Relaxed structures from a DFT study of these cases, among others:
- the reaction 1/2 I2(g) → I(surface) on initially bare Al(110), after adsorbing 1.1 I per nm²
- the reaction I(g) → I(surface) on initially bare Al(110), after adsorbing 1.1 I per nm²
- the reaction HI(g) → I(surface) + 1/2 H2(g) on initially bare Al(110), after adsorbing 1.1 I per nm²
- the removal of one surface atom as Al(g) on initially bare Al(110), after adsorbing 1.1 I per nm²
- the removal of one surface atom as AlI(g) on initially bare Al(110), after adsorbing 1.1 I per nm²
- the removal of one surface atom as Al(g) on bare Al(110)
- the reaction 1/2 I2(g) → I(surface) on initially bare Al(110), after adsorbing 2.2 I per nm²
- the reaction I(g) → I(surface) on initially bare Al(110), after adsorbing 2.2 I per nm²

They can include metastable forms and reference structures, such as a clean host or a free molecule. Learned potentials proposed many of the starting structures, and made any amorphous part.

A coverage's candidates (Al64I), relaxed in r2SCAN+rVV10 with the first 24 atoms held:
65
Lattice="11.281 0 0 0 7.9769 0 0 0 29" pbc="T T F"
Al 1.41 1.994 2
Al 4.23 1.994 2
Al 7.051 1.994 2
Al 9.871 1.994 2
Al 1.41 5.983 2
Al 4.23 5.983 2
Al 7.051 5.983 2
Al 9.871 5.983 2
Al 0 0 3.41
Al 2.82 0 3.41
Al 5.641 0 3.41
Al 8.461 0 3.41
Al 0 3.988 3.41
Al 2.82 3.988 3.41
Al 5.641 3.988 3.41
Al 8.461 3.988 3.41
Al 1.41 1.994 4.82
Al 4.23 1.994 4.82
Al 7.051 1.994 4.82
Al 9.871 1.994 4.82
Al 1.41 5.983 4.82
Al 4.23 5.983 4.82
Al 7.051 5.983 4.82
Al 9.871 5.983 4.82
Al 2.826 0 6.229
Al 5.646 0 6.225
Al 8.455 0 6.225
Al 11.276 0 6.229
Al 2.823 3.989 6.223
Al 5.646 3.989 6.224
Al 8.455 3.989 6.224
Al 11.278 3.989 6.223
Al 1.41 2.011 7.636
Al 4.238 2.005 7.632
Al 7.051 1.99 7.645
Al 9.863 2.005 7.632
Al 1.41 5.966 7.636
Al 4.238 5.972 7.632
Al 7.051 5.987 7.645
Al 9.863 5.972 7.632
Al 2.842 0 8.995
Al 5.635 0 9.038
Al 8.467 0 9.038
Al 11.26 0 8.995
Al 0.003 3.989 9.037
Al 2.818 3.989 9.037
Al 5.646 3.989 9.031
Al 8.455 3.989 9.031
Al 1.41 1.965 10.485
Al 4.232 2.001 10.494
Al 7.051 1.996 10.489
Al 9.869 2.001 10.494
Al 1.41 6.013 10.485
Al 4.232 5.976 10.494
Al 7.051 5.982 10.489
Al 9.869 5.976 10.494
Al 2.886 0 11.814
Al 5.651 0 11.814
Al 8.45 0 11.814
Al 11.215 0 11.814
Al 0.014 3.989 11.8
Al 2.807 3.989 11.8
Al 5.641 3.989 11.812
Al 8.46 3.989 11.812
I 1.41 7.97 14.181

A gas (AlI), relaxed in r2SCAN+rVV10:
2
AlI
Al 0 0.008 -1.276
I 0 -0.008 1.276

A coverage's candidates (Al64I2), relaxed in r2SCAN+rVV10 with the first 24 atoms held:
66
Lattice="11.281 0 0 0 7.9769 0 0 0 29" pbc="T T F"
Al 1.41 1.994 2
Al 4.23 1.994 2
Al 7.051 1.994 2
Al 9.871 1.994 2
Al 1.41 5.983 2
Al 4.23 5.983 2
Al 7.051 5.983 2
Al 9.871 5.983 2
Al 0 0 3.41
Al 2.82 0 3.41
Al 5.641 0 3.41
Al 8.461 0 3.41
Al 0 3.988 3.41
Al 2.82 3.988 3.41
Al 5.641 3.988 3.41
Al 8.461 3.988 3.41
Al 1.41 1.994 4.82
Al 4.23 1.994 4.82
Al 7.051 1.994 4.82
Al 9.871 1.994 4.82
Al 1.41 5.983 4.82
Al 4.23 5.983 4.82
Al 7.051 5.983 4.82
Al 9.871 5.983 4.82
Al 2.831 0 6.225
Al 5.64 0 6.22
Al 8.453 0 6.219
Al 11.279 0 6.225
Al 0.002 3.989 6.225
Al 2.828 3.989 6.219
Al 5.641 3.989 6.22
Al 8.45 3.989 6.225
Al 1.418 2 7.629
Al 4.238 2.009 7.637
Al 7.043 1.98 7.637
Al 9.863 1.989 7.629
Al 1.418 5.977 7.629
Al 4.238 5.969 7.637
Al 7.043 5.997 7.637
Al 9.863 5.989 7.629
Al 2.848 0 8.994
Al 5.63 0 9.038
Al 8.469 0 9.041
Al 11.258 0 9.003
Al 0.023 3.989 9.003
Al 2.812 3.989 9.041
Al 5.652 3.989 9.038
Al 8.433 3.989 8.994
Al 1.411 1.959 10.488
Al 4.233 2 10.495
Al 7.048 1.99 10.496
Al 9.87 2.031 10.488
Al 9.87 5.947 10.487
Al 1.412 6.019 10.488
Al 4.233 5.978 10.496
Al 7.048 5.988 10.495
Al 2.889 0.002 11.819
Al 5.649 0.001 11.819
Al 8.459 -0.001 11.802
Al 11.199 0.001 11.805
Al 0.082 3.99 11.805
Al 2.823 3.988 11.802
Al 5.632 3.989 11.819
Al 8.393 3.991 11.819
I 1.389 0.033 14.169
I 9.893 4.025 14.169

A coverage's candidates (Al64I4), relaxed in r2SCAN+rVV10 with the first 24 atoms held:
68
Lattice="11.281 0 0 0 7.9769 0 0 0 29" pbc="T T F"
Al 1.41 1.994 2
Al 4.23 1.994 2
Al 7.051 1.994 2
Al 9.871 1.994 2
Al 1.41 5.983 2
Al 4.23 5.983 2
Al 7.051 5.983 2
Al 9.871 5.983 2
Al 0 0 3.41
Al 2.82 0 3.41
Al 5.641 0 3.41
Al 8.461 0 3.41
Al 0 3.988 3.41
Al 2.82 3.988 3.41
Al 5.641 3.988 3.41
Al 8.461 3.988 3.41
Al 1.41 1.994 4.82
Al 4.23 1.994 4.82
Al 7.051 1.994 4.82
Al 9.871 1.994 4.82
Al 1.41 5.983 4.82
Al 4.23 5.983 4.82
Al 7.051 5.983 4.82
Al 9.871 5.983 4.82
Al 2.824 0 6.217
Al 5.635 0 6.214
Al 8.464 -0.001 6.217
Al 11.275 0 6.214
Al 0.004 3.988 6.216
Al 2.815 3.988 6.214
Al 5.645 3.988 6.217
Al 8.456 3.988 6.214
Al 1.407 1.986 7.623
Al 4.229 2 7.624
Al 7.049 1.986 7.624
Al 9.869 1.999 7.622
Al 1.407 5.988 7.623
Al 4.229 5.974 7.623
Al 7.05 5.988 7.623
Al 9.869 5.976 7.623
Al 0.028 3.989 9.004
Al 2.787 3.988 9.004
Al 5.669 3.989 9.005
Al 8.427 3.99 9.005
Al 2.846 7.973 9.004
Al 5.606 7.972 9.005
Al 8.489 7.972 9.006
Al 11.243 7.972 9.006
Al 1.405 1.958 10.488
Al 4.226 2.026 10.492
Al 7.045 1.959 10.488
Al 9.865 2.022 10.485
Al 4.225 5.945 10.5
Al 9.865 5.944 10.505
Al 1.404 6.014 10.501
Al 7.047 6.014 10.501
Al 2.867 0.002 11.811
Al 5.578 -0.001 11.815
Al 8.51 0.001 11.816
Al 11.218 0.003 11.816
Al 0.045 3.977 11.812
Al 2.756 3.982 11.814
Al 5.684 3.981 11.814
Al 8.394 3.976 11.816
I 1.392 0.029 14.184
I 7.016 0.045 14.189
I 9.847 3.925 14.183
I 4.188 3.956 14.187

A coverage's candidates (Al64I6), relaxed in r2SCAN+rVV10 with the first 24 atoms held:
70
Lattice="11.281 0 0 0 7.9769 0 0 0 29" pbc="T T F"
Al 1.41 1.994 2
Al 4.23 1.994 2
Al 7.051 1.994 2
Al 9.871 1.994 2
Al 1.41 5.983 2
Al 4.23 5.983 2
Al 7.051 5.983 2
Al 9.871 5.983 2
Al 0 0 3.41
Al 2.82 0 3.41
Al 5.641 0 3.41
Al 8.461 0 3.41
Al 0 3.988 3.41
Al 2.82 3.988 3.41
Al 5.641 3.988 3.41
Al 8.461 3.988 3.41
Al 1.41 1.994 4.82
Al 4.23 1.994 4.82
Al 7.051 1.994 4.82
Al 9.871 1.994 4.82
Al 1.41 5.983 4.82
Al 4.23 5.983 4.82
Al 7.051 5.983 4.82
Al 9.871 5.983 4.82
Al 2.825 0 6.203
Al 5.647 0 6.211
Al 8.455 0 6.211
Al 11.276 0 6.202
Al 0.006 3.989 6.211
Al 2.815 3.989 6.211
Al 5.636 3.989 6.202
Al 8.465 3.989 6.203
Al 1.41 2.004 7.617
Al 4.23 1.995 7.611
Al 7.051 1.984 7.617
Al 9.871 1.994 7.611
Al 1.41 5.973 7.617
Al 4.23 5.983 7.61
Al 7.051 5.993 7.617
Al 9.871 5.983 7.61
Al 0.011 0 8.966
Al 2.809 0 8.97
Al 5.628 0 9.004
Al 8.473 0 9.007
Al 2.833 3.989 9.007
Al 5.652 3.989 8.967
Al 8.449 3.989 8.97
Al 11.268 3.989 9.004
Al 1.412 2.006 10.472
Al 4.229 1.993 10.488
Al 7.053 1.983 10.472
Al 9.869 1.996 10.488
Al 1.412 5.972 10.472
Al 4.229 5.984 10.488
Al 7.053 5.994 10.472
Al 9.869 5.981 10.488
Al 2.873 0 11.775
Al 5.653 0 11.834
Al 8.454 0 11.846
Al 11.228 0 11.755
Al 0.013 3.989 11.835
Al 2.814 3.989 11.846
Al 5.587 3.989 11.756
Al 8.513 3.989 11.775
I 1.385 0.009 14
I 7.026 3.997 14
I 5.146 0.013 14.344
I 10.787 4.001 14.344
I 8.905 0.012 14.366
I 3.265 4.001 14.366

A coverage's candidates (Al64I8), relaxed in r2SCAN+rVV10 with the first 24 atoms held:
72
Lattice="11.281 0 0 0 7.9769 0 0 0 29" pbc="T T F"
Al 1.41 1.994 2
Al 4.23 1.994 2
Al 7.051 1.994 2
Al 9.871 1.994 2
Al 1.41 5.983 2
Al 4.23 5.983 2
Al 7.051 5.983 2
Al 9.871 5.983 2
Al 0 0 3.41
Al 2.82 0 3.41
Al 5.641 0 3.41
Al 8.461 0 3.41
Al 0 3.988 3.41
Al 2.82 3.988 3.41
Al 5.641 3.988 3.41
Al 8.461 3.988 3.41
Al 1.41 1.994 4.82
Al 4.23 1.994 4.82
Al 7.051 1.994 4.82
Al 9.871 1.994 4.82
Al 1.41 5.983 4.82
Al 4.23 5.983 4.82
Al 7.051 5.983 4.82
Al 9.871 5.983 4.82
Al 2.823 0.002 6.195
Al 5.638 0 6.211
Al 8.457 -0.001 6.201
Al 0.001 3.989 6.197
Al 2.811 3.99 6.215
Al 5.636 3.99 6.212
Al 8.473 3.987 6.21
Al 0 7.975 6.227
Al 1.409 1.982 7.618
Al 4.224 1.983 7.609
Al 7.054 1.983 7.611
Al 9.878 1.978 7.625
Al 1.408 5.994 7.616
Al 4.224 5.998 7.616
Al 7.056 5.993 7.605
Al 9.876 5.997 7.628
Al 8.469 0.003 9.004
Al 2.838 3.987 8.974
Al 5.655 3.991 8.975
Al 8.474 3.987 8.967
Al 11.269 3.991 8.975
Al 2.785 7.974 9.003
Al 5.644 7.975 9.016
Al 0.014 0.001 9.106
Al 1.39 2.021 10.454
Al 4.282 2.016 10.463
Al 7.047 2.015 10.481
Al 9.902 1.962 10.513
Al 4.274 5.942 10.499
Al 1.399 5.955 10.454
Al 7.048 5.967 10.457
Al 9.902 6.033 10.522
Al 2.95 0.01 11.7
Al 8.56 3.996 11.701
Al 8.405 0.006 11.81
Al 2.775 3.977 11.754
Al 5.679 7.965 11.841
Al 0.014 3.996 11.9
Al 5.622 3.979 11.92
I 1.558 7.926 13.787
I 7.405 4.112 14.034
I 3.66 3.719 14.169
I 9.237 0.279 14.394
I 11.15 4.094 14.454
I 5.256 7.632 14.661
Al 7.323 0.03 16.192
I 6.988 2.133 17.47
I 7.895 6.015 17.561

A coverage's candidates (Al64I12), relaxed in r2SCAN+rVV10 with the first 24 atoms held:
76
Lattice="11.281 0 0 0 7.9769 0 0 0 29" pbc="T T F"
Al 1.41 1.994 2
Al 4.23 1.994 2
Al 7.051 1.994 2
Al 9.871 1.994 2
Al 1.41 5.983 2
Al 4.23 5.983 2
Al 7.051 5.983 2
Al 9.871 5.983 2
Al 0 0 3.41
Al 2.82 0 3.41
Al 5.641 0 3.41
Al 8.461 0 3.41
Al 0 3.988 3.41
Al 2.82 3.988 3.41
Al 5.641 3.988 3.41
Al 8.461 3.988 3.41
Al 1.41 1.994 4.82
Al 4.23 1.994 4.82
Al 7.051 1.994 4.82
Al 9.871 1.994 4.82
Al 1.41 5.983 4.82
Al 4.23 5.983 4.82
Al 7.051 5.983 4.82
Al 9.871 5.983 4.82
Al 2.841 0.005 6.216
Al 8.433 0.008 6.203
Al 11.28 0.005 6.187
Al 2.841 3.994 6.216
Al 5.649 3.985 6.227
Al 8.433 3.996 6.203
Al 11.28 3.993 6.187
Al 5.649 7.974 6.227
Al 9.844 2.009 7.524
Al 9.844 5.997 7.524
Al 1.423 1.998 7.578
Al 4.259 2.003 7.634
Al 7.038 2.005 7.632
Al 1.423 5.986 7.578
Al 4.259 5.991 7.634
Al 7.038 5.993 7.632
Al 2.827 3.971 8.973
Al 11.257 3.978 8.977
Al 2.827 7.96 8.973
Al 11.257 7.966 8.977
Al 8.423 0.033 9.074
Al 8.423 4.021 9.074
Al 5.677 0.035 9.164
Al 5.677 4.023 9.164
Al 9.873 1.986 10.251
Al 9.873 5.974 10.251
Al 1.361 1.947 10.398
Al 1.361 5.936 10.398
Al 4.238 1.99 10.548
Al 4.238 5.978 10.548
Al 7.076 2.098 10.605
Al 7.076 6.086 10.605
Al 2.754 3.918 11.714
Al 2.754 7.906 11.714
I 9.918 0.599 12.984
I 9.918 4.588 12.984
Al 7.909 2.574 13.13
Al 7.909 6.562 13.13
I 1.894 2.885 14.203
I 1.895 6.872 14.202
I 5.315 0.77 14.281
I 5.315 4.758 14.281
Al 8.223 2.705 15.752
Al 8.223 6.693 15.753
Al 4.03 2.827 15.896
Al 4.03 6.816 15.896
I 9.748 0.714 16.854
I 9.748 4.702 16.853
I 2.922 0.845 17.479
I 2.922 4.833 17.479
I 6.323 2.769 17.59
I 6.323 6.756 17.59
